Relaxed structures: Immm V3B4(001) on P-4m2 InGaAs2(001) [zincblende (100)]

4 cells of V3B4(001) on 2 of InGaAs2(001), with [010] along [110]; the film is strained by −1.6% and −3.4% in the plane and +1.1% along its normal. The learned potential PET-MAD placed the film on the substrate, for up to three pairs of terminations. DFT then relaxed up to 6 Å on each side of the interface, with the rest of the substrate held and the rest of the film rigid, and the same atoms of each slab alone.

The interface (16 As, 32 B, 8 Ga, 8 In and 24 V atoms), relaxed in r2SCAN+rVV10:
88
Lattice="4.1287 4.1287 0 -4.1287 4.1287 0 0 0 48" pbc="T T F"
Ga -2.064 6.188 6.621
As -2.066 3.893 6.653
As 2.061 4.356 6.652
In -0.003 4.122 8.344
In -0.003 8.253 8.341
As -0.003 2.058 9.961
As 0.005 6.189 9.962
Ga -2.064 2.064 11.315
Ga 2.064 2.064 11.315
As -2.064 4.129 12.678
As 2.064 4.129 12.678
In 0 0 14.279
In 0 4.129 14.279
As 0 2.064 15.881
As 0 6.193 15.881
Ga -2.064 2.064 17.244
Ga 2.064 2.064 17.244
As -2.064 4.129 18.607
As 2.064 4.129 18.607
In 0 0 20.209
In 0 4.129 20.209
As 0 2.064 21.81
As 0 6.193 21.81
Ga -2.064 2.064 23.173
Ga 2.064 2.064 23.173
As -2.21 4.116 24.514
As 2.158 4.166 24.569
In -0.042 3.898 25.903
In -0.023 0.536 26.353
As -0.608 5.944 27.618
Ga -2.892 3.145 28.187
As 0.597 2.963 28.381
V 2.767 2.932 29.793
V 0.69 5.075 29.82
V 0.703 0.963 29.914
V -1.296 2.964 29.976
B -1.355 5.039 30.607
B 2.768 5.034 30.574
B 0.714 7.122 30.584
B 0.739 3.004 30.677
B 1.764 1.951 31.513
B -0.304 4.04 31.527
B 3.803 4.01 31.487
B 1.736 6.07 31.502
V -0.317 1.946 32.401
V -2.384 4.013 32.393
V 1.755 4.019 32.403
V -0.314 6.085 32.386
B 3.813 4.015 33.249
B 1.754 1.954 33.258
B -0.312 4.022 33.262
B 1.747 6.079 33.252
B 0.718 2.984 34.199
B -1.347 5.05 34.198
B 2.781 5.048 34.196
B 0.716 7.112 34.194
V 0.718 0.92 34.89
V -1.347 2.984 34.89
V 2.782 2.984 34.89
V 0.718 5.048 34.89
V 0.717 2.984 36.525
V -1.348 5.048 36.525
V 2.781 5.048 36.525
V 0.716 7.112 36.525
B 0.717 0.919 37.223
B -1.347 2.983 37.223
B 2.781 2.983 37.223
B 0.717 5.047 37.223
B -0.316 1.951 38.158
B -2.38 4.015 38.158
B 1.749 4.015 38.158
B -0.315 6.08 38.158
V 1.75 1.951 38.995
V -0.315 4.015 38.995
V 3.814 4.015 38.995
V 1.75 6.08 38.995
B -0.316 1.951 39.898
B -2.38 4.015 39.898
B 1.749 4.015 39.898
B -0.316 6.079 39.898
B 0.716 0.916 40.864
B -1.348 2.981 40.864
B 2.781 2.981 40.864
B 0.716 5.045 40.864
V 0.716 2.983 41.421
V -1.348 5.047 41.421
V 2.78 5.047 41.421
V 0.716 7.112 41.421

The strained slab of Immm V3B4(001) alone (32 B and 24 V atoms), relaxed in r2SCAN+rVV10:
56
Lattice="4.1287 4.1287 0 -4.1287 4.1287 0 0 0 25.6" pbc="T T F"
V 0.733 0.933 7.039
V -1.331 2.997 7.039
V 2.797 2.997 7.039
V 0.733 5.062 7.039
B 0.733 2.997 7.66
B -1.331 5.061 7.66
B 2.797 5.061 7.66
B 0.733 7.126 7.66
B 1.765 1.965 8.591
B -0.299 4.029 8.591
B 3.83 4.029 8.591
B 1.765 6.094 8.591
V -0.299 1.965 9.487
V -2.363 4.029 9.487
V 1.765 4.029 9.487
V -0.299 6.094 9.487
B 1.765 1.965 10.344
B -0.299 4.029 10.344
B 3.83 4.029 10.344
B 1.765 6.094 10.344
B 0.733 2.997 11.282
B -1.331 5.061 11.282
B 2.797 5.061 11.282
B 0.733 7.126 11.282
V 0.733 0.933 11.98
V -1.331 2.997 11.98
V 2.797 2.997 11.98
V 0.733 5.061 11.98
V 0.732 2.997 13.615
V -1.332 5.061 13.615
V 2.796 5.061 13.615
V 0.732 7.125 13.615
B 0.733 0.932 14.313
B -1.332 2.996 14.313
B 2.797 2.996 14.313
B 0.732 5.06 14.313
B -0.3 1.964 15.249
B -2.364 4.028 15.249
B 1.764 4.028 15.249
B -0.3 6.093 15.249
V 1.765 1.964 16.085
V -0.299 4.029 16.085
V 3.829 4.029 16.085
V 1.765 6.093 16.085
B -0.3 1.964 16.988
B -2.365 4.028 16.988
B 1.764 4.028 16.988
B -0.3 6.093 16.988
B 0.732 0.929 17.954
B -1.333 2.994 17.954
B 2.796 2.994 17.954
B 0.732 5.058 17.954
V 0.731 2.996 18.511
V -1.333 5.061 18.511
V 2.796 5.061 18.511
V 0.731 7.125 18.511

The interface (16 As, 32 B, 8 Ga, 8 In and 24 V atoms), relaxed in r2SCAN+rVV10:
88
Lattice="4.1287 4.1287 0 -4.1287 4.1287 0 0 0 48" pbc="T T F"
In 0 0.005 6.548
As 0.001 2.473 6.797
As 0.002 5.793 6.799
Ga -2.065 2.064 8.248
Ga 2.063 2.063 8.249
As -2.076 4.127 9.646
As 2.077 4.128 9.645
In 0 0 11.243
In 0 4.129 11.243
As 0 2.064 12.845
As 0 6.193 12.845
Ga -2.064 2.064 14.208
Ga 2.064 2.064 14.208
As -2.064 4.129 15.57
As 2.064 4.129 15.57
In 0 0 17.172
In 0 4.129 17.172
As 0 2.064 18.774
As 0 6.193 18.774
Ga -2.064 2.064 20.137
Ga 2.064 2.064 20.137
As -2.064 4.129 21.499
As 2.064 4.129 21.499
In 0 0 23.101
In 0 4.129 23.101
As 0.006 2.097 24.707
As 0.002 6.148 24.709
Ga -2.071 6.136 26.113
Ga 2.079 6.139 26.1
As -2.666 4.037 27.502
As 2.645 4.053 27.496
In -0.014 4.441 28.093
V -2.106 4.329 29.936
V 2.092 4.334 29.929
V -0.009 6.478 29.922
V -0.02 2.237 29.976
B -2.081 2.271 30.623
B 2.052 2.272 30.608
B -0.009 4.348 30.634
B -0.009 0.22 30.67
B 1.021 3.307 31.524
B -1.04 5.382 31.523
B -1.049 1.252 31.558
B -3.104 3.306 31.554
V 1.024 1.25 32.431
V -1.044 3.315 32.424
V 3.083 3.308 32.426
V 1.018 5.376 32.424
B -1.045 1.247 33.295
B -3.108 3.31 33.293
B 1.022 3.312 33.284
B -1.042 5.378 33.284
B -0.011 0.214 34.229
B -2.077 2.279 34.232
B 2.053 2.28 34.227
B -0.012 4.343 34.226
V -0.012 2.279 34.923
V -2.076 4.344 34.923
V 2.053 4.344 34.923
V -0.011 6.408 34.923
V -0.013 0.215 36.558
V -2.077 2.279 36.558
V 2.052 2.279 36.558
V -0.013 4.343 36.558
B -0.012 2.278 37.256
B -2.076 4.343 37.256
B 2.052 4.343 37.256
B -0.012 6.407 37.256
B 1.02 1.246 38.192
B -1.045 3.311 38.192
B 3.084 3.311 38.192
B 1.02 5.375 38.192
V -1.044 1.246 39.028
V -3.108 3.311 39.028
V 1.02 3.311 39.028
V -1.044 5.375 39.028
B 1.019 1.246 39.931
B -1.045 3.31 39.931
B 3.084 3.31 39.931
B 1.019 5.375 39.931
B -0.013 2.276 40.897
B -2.077 4.34 40.897
B 2.052 4.34 40.897
B -0.013 6.405 40.897
V -0.013 0.214 41.454
V -2.078 2.278 41.454
V 2.051 2.278 41.454
V -0.013 4.343 41.454
